Relaxed crystal structures

Ag2NiMnO4 (P2/c), relaxed in r2SCAN+U:
{"group": "P2/c", "cell": {"a": 6.389, "b": 5.975, "c": 5.1, "beta": 104.59}, "sites": [["Ag", "2e", 0, 0.3661, 0.25], ["Ag", "2e", 0, 0.8749, 0.25], ["Mn", "2f", 0.5, 0.1266, 0.25], ["Ni", "2f", 0.5, 0.6229, 0.25], ["O", "4g", 0.335, 0.3574, 0.3506], ["O", "4g", 0.34, 0.8887, 0.3765]]}

Ag2NiGeO4 (P2/m), relaxed in r2SCAN+U:
{"group": "P2/m", "cell": {"a": 5.194, "b": 2.959, "c": 6.489, "beta": 107.89}, "sites": [["Ag", "1a", 0, 0, 0], ["Ag", "1e", 0.5, 0.5, 0], ["Ni", "1f", 0, 0.5, 0.5], ["Ge", "1g", 0.5, 0, 0.5], ["O", "2m", 0.1349, 0, 0.3404], ["O", "2n", 0.412, 0.5, 0.662]]}
